Relaxed surfaces of Zn7CdP16 (C2)

Miller indices refer to the conventional cell with roughly a = 7.2 Å, b = 7.2 Å, c = 37.2 Å, beta = 90.1°. A slab's termination, or an adsorbate's site, needn't be the most stable one. Unless it was free, the lattice is the bulk crystal's, which may come from another functional.

A (012) slab (8 Cd, 128 P and 56 Zn atoms), relaxed in r2SCAN+rVV10 with the first 91 atoms held:
192
Lattice="7.1688 0 0 -0.0593 39.784 0 0 0 26.5973" pbc="T T F"
P 7.105 12.635 10.649
P 3.457 12.649 10.724
P 0.047 22.459 10.732
P 1.825 23.695 10.699
Zn 5.254 33.989 10.674
P 3.608 22.393 10.78
P 7.077 32.475 10.791
P 3.567 2.446 10.92
P 0.113 2.49 10.886
P 3.427 32.483 10.862
P 1.833 3.783 11.001
P 6.695 18.681 11.105
Zn 1.825 15.892 11.206
Zn 4.306 18.813 11.155
P 6.664 38.517 11.247
P 0.415 8.82 11.254
Zn 2.805 8.948 11.306
Zn 1.796 35.73 11.347
Zn 4.275 38.657 11.292
P 0.378 28.642 11.406
Zn 2.779 28.78 11.466
P 5.284 6.133 11.6
P 1.702 13.587 11.598
P 1.676 33.426 11.738
P 5.276 25.837 11.837
Zn 6.387 10.732 11.876
P 3.998 10.864 11.927
Zn 0.72 20.517 11.934
Zn 5.405 23.484 11.922
P 3.11 20.647 11.981
Zn 6.36 30.568 12.01
Zn 0.746 0.562 12.092
P 3.148 0.704 12.141
Cd 5.426 3.696 12.115
P 3.97 30.702 12.07
P 0.005 16.938 12.312
P 5.407 15.595 12.373
P 3.652 16.877 12.358
P 3.502 7.043 12.535
P 7.063 7.026 12.455
P 5.374 35.432 12.513
P 3.623 36.719 12.499
P -0.027 36.772 12.452
Zn 1.704 5.468 12.647
P 6.996 26.872 12.621
Cd 1.683 25.153 12.719
P 3.542 26.881 12.676
Zn 1.7 12.861 13.878
P 3.52 11.343 13.993
P 5.41 22.403 14.044
Zn 1.67 32.697 14.018
P 7.042 11.356 14.068
P 0.023 21.101 14.124
P 3.631 21.167 14.076
P 3.493 31.183 14.135
P 3.698 1.197 14.23
P 7.012 31.191 14.206
P 7.151 1.154 14.264
P 5.418 2.491 14.345
P 3.111 17.389 14.449
Zn 5.409 14.599 14.55
Zn 0.722 17.521 14.5
P 4 7.527 14.598
P 3.08 37.224 14.591
Zn 0.691 37.365 14.636
Zn 6.39 7.656 14.65
Zn 5.38 34.438 14.691
P 3.962 27.35 14.75
Zn 6.363 27.488 14.81
P 1.7 4.841 14.944
P 5.287 12.295 14.942
P 5.26 32.134 15.082
Zn 2.803 9.44 15.22
P 1.692 24.545 15.181
P 0.414 9.571 15.272
Zn 4.304 19.225 15.278
P 6.694 19.355 15.325
Zn 1.821 22.191 15.266
Zn 2.775 29.276 15.354
P 0.386 29.41 15.414
Zn 4.271 39.054 15.436
Cd 1.842 2.404 15.459
P 6.673 39.196 15.485
P 1.823 14.303 15.718
P 0.068 15.585 15.702
P 3.589 15.645 15.656
P 3.478 5.734 15.799
P 0.038 35.427 15.843
P 3.557 35.48 15.796
P 7.086 5.75 15.879
P 1.79 34.14 15.858
P 3.668 13.858 7.07
P 3.647 33.666 7.191
P 7.073 13.894 7.277
P 5.505 25.002 7.366
P 7.048 33.695 7.419
P 0.086 23.766 7.453
P 7.137 3.861 7.646
P 3.179 19.943 7.58
P 3.678 3.825 7.749
P 3.149 39.716 7.701
P 4.002 10.124 7.804
Zn 1.846 15.044 7.764
P 3.801 23.942 7.8
P 5.337 4.971 7.913
P 3.937 29.931 7.854
Zn 1.82 34.839 7.911
P 1.677 7.592 8.052
P 5.278 14.698 8.233
Zn 1.019 20.292 8.229
P 1.603 27.343 8.195
Zn 1.054 0.339 8.352
Zn 6.186 10.372 8.413
Zn 5.374 16.965 8.405
P 5.252 34.514 8.356
Zn 2.848 12.072 8.46
Zn 5.345 36.783 8.549
P 0.436 12.193 8.563
Zn 4.274 21.762 8.565
P 6.684 21.999 8.616
Zn 1.815 25.007 8.61
Zn 6.098 30.188 8.564
Zn 2.812 31.895 8.606
Zn 4.295 1.741 8.703
P 0.395 31.993 8.713
P 6.716 2.042 8.772
Cd 1.821 5.203 8.833
P 0.086 18.21 8.993
P 3.561 18.315 8.952
P 3.415 8.467 9.059
P 1.848 16.943 9.073
P 0.053 38.036 9.133
P 3.52 38.113 9.095
P 7.126 8.348 9.18
P 3.274 28.358 9.165
P 1.805 36.75 9.212
Zn 5.238 6.934 9.285
P 7.112 28.18 9.315
Cd 5.118 26.591 9.392
Zn 5.293 14.132 10.548
Zn 5.295 4.2 15.991
P 3.413 25.578 15.98
Cd 5.292 23.861 16.086
P -0.019 25.588 16.067
Zn 5.23 11.383 17.192
P 7.142 10.041 17.344
Zn 5.211 31.203 17.328
P 0.053 19.859 17.441
P 1.825 21.103 17.356
P 3.39 9.935 17.466
P 3.58 19.791 17.479
P -0.038 29.873 17.49
P 3.377 29.752 17.6
P 0.064 39.63 17.613
P 3.47 39.579 17.636
P 1.835 1.16 17.695
Zn 1.799 13.155 17.847
P 6.686 16.099 17.799
Zn 4.268 16.397 17.866
P 6.658 35.902 17.948
P 0.427 6.197 17.969
Zn 1.78 32.974 17.979
Zn 4.254 36.201 18.004
Zn 2.829 6.336 18.063
Zn 6.182 8.03 18.117
Zn 5.374 21.144 18.14
Zn 1.046 17.78 18.214
P 0.431 26.004 18.167
Cd 5.401 1.334 18.279
P 5.237 3.768 18.334
Zn 2.868 26.115 18.267
Zn 6.193 27.856 18.256
P 1.671 10.887 18.435
Zn 1.007 37.572 18.383
P 5.289 23.385 18.608
P 1.665 30.711 18.577
P 3.987 8.274 18.706
P 5.333 13.173 18.725
Zn 1.793 3.235 18.772
P 3.649 14.306 18.778
P 3.992 28.092 18.833
P 7.146 14.29 18.928
P 3.189 18.194 18.885
P 5.307 32.978 18.879
P 3.628 34.119 18.92
Cd 1.808 22.955 19
P 3.158 37.975 19.028
P -0.047 34.092 19.066
P 7.071 4.5 19.268
P 3.569 4.52 19.455
P 6.981 24.381 19.541
P 3.715 24.364 19.7

A (001) slab (4 Cd, 64 P and 28 Zn atoms), relaxed in r2SCAN+rVV10 with the first 49 atoms held:
96
Lattice="5.0696 0 0 0.001 5.0696 0 0 0 86.7552" pbc="T T F"
Cd 1.931 4.311 25.578
P 3.702 1.025 25.898
P 2.74 2.496 27.146
P 0.146 0.087 27.174
P 1.098 1.632 28.359
Zn 4.475 3.335 28.51
Zn 1.845 0.7 30.373
P 3.541 4.086 30.521
P 2.673 2.451 31.746
P 0.048 4.987 31.713
P 4.25 1.55 32.941
Zn 0.874 3.235 33.083
Zn 3.319 0.79 34.95
P 1.635 4.166 35.092
P 2.535 2.589 36.287
P 0.003 5.033 36.32
P 4.17 3.456 37.513
Zn 0.784 1.761 37.66
Zn 3.419 4.39 39.523
P 1.716 1.014 39.674
P 0.171 0.062 40.859
P 2.58 2.656 40.887
P 1.11 3.618 42.135
Cd 4.395 1.846 42.456
Zn 1.857 4.183 44.3
P 3.534 0.785 44.543
P 2.614 2.379 45.684
P 0.111 4.979 45.728
P 0.995 1.498 46.924
Zn 4.377 3.191 47.063
Zn 1.764 0.575 48.932
P 3.455 3.956 49.073
P 2.589 2.325 50.305
P 5.034 4.858 50.265
P 4.166 1.42 51.495
Zn 0.788 3.108 51.639
Zn 3.234 0.661 53.503
P 1.547 4.04 53.648
P 2.451 2.462 54.838
P 4.985 4.907 54.878
P 4.082 3.328 56.069
Zn 0.701 1.638 56.211
Zn 3.317 4.251 58.08
P 1.624 0.869 58.219
P 0.036 5.054 59.414
P 2.506 2.487 59.459
P 0.911 3.408 60.6
Zn 4.309 1.731 60.843
Cd 1.973 4.269 62.687
P 3.627 0.974 7.218
Zn 2.03 4.39 7.648
P 0.017 0.01 8.614
P 2.641 2.363 8.569
P 0.973 1.551 9.811
Zn 4.358 3.249 9.956
Zn 1.723 0.617 11.823
P 3.413 3.998 11.964
P 2.547 2.367 13.195
P 4.992 4.9 13.155
P 4.124 1.462 14.385
Zn 0.746 3.15 14.53
Zn 3.192 0.703 16.394
P 1.505 4.082 16.538
P 2.409 2.504 17.728
P 4.943 4.949 17.768
P 4.04 3.37 18.96
Zn 0.66 1.68 19.101
Zn 3.275 4.293 20.971
P 1.582 0.911 21.109
P 5.063 0.026 22.305
P 2.464 2.529 22.349
P 0.87 3.45 23.49
Zn 4.267 1.773 23.733
P 3.744 0.983 63.008
P 0.188 0.045 64.284
P 2.782 2.454 64.256
P 1.14 1.59 65.469
Zn 4.517 3.293 65.619
Zn 1.886 0.658 67.483
P 3.583 4.044 67.63
P 0.09 4.946 68.823
P 2.715 2.409 68.856
P 4.292 1.508 70.051
Zn 0.916 3.193 70.193
Zn 3.361 0.748 72.059
P 1.677 4.124 72.202
P 2.577 2.547 73.397
P 0.045 4.991 73.43
P 4.212 3.414 74.622
Zn 0.826 1.719 74.769
Zn 3.465 4.351 76.634
P 1.747 0.966 76.785
P 2.568 2.641 77.994
P 0.245 5.026 77.987
Cd 4.601 2 79.249
P 1.34 3.733 79.399
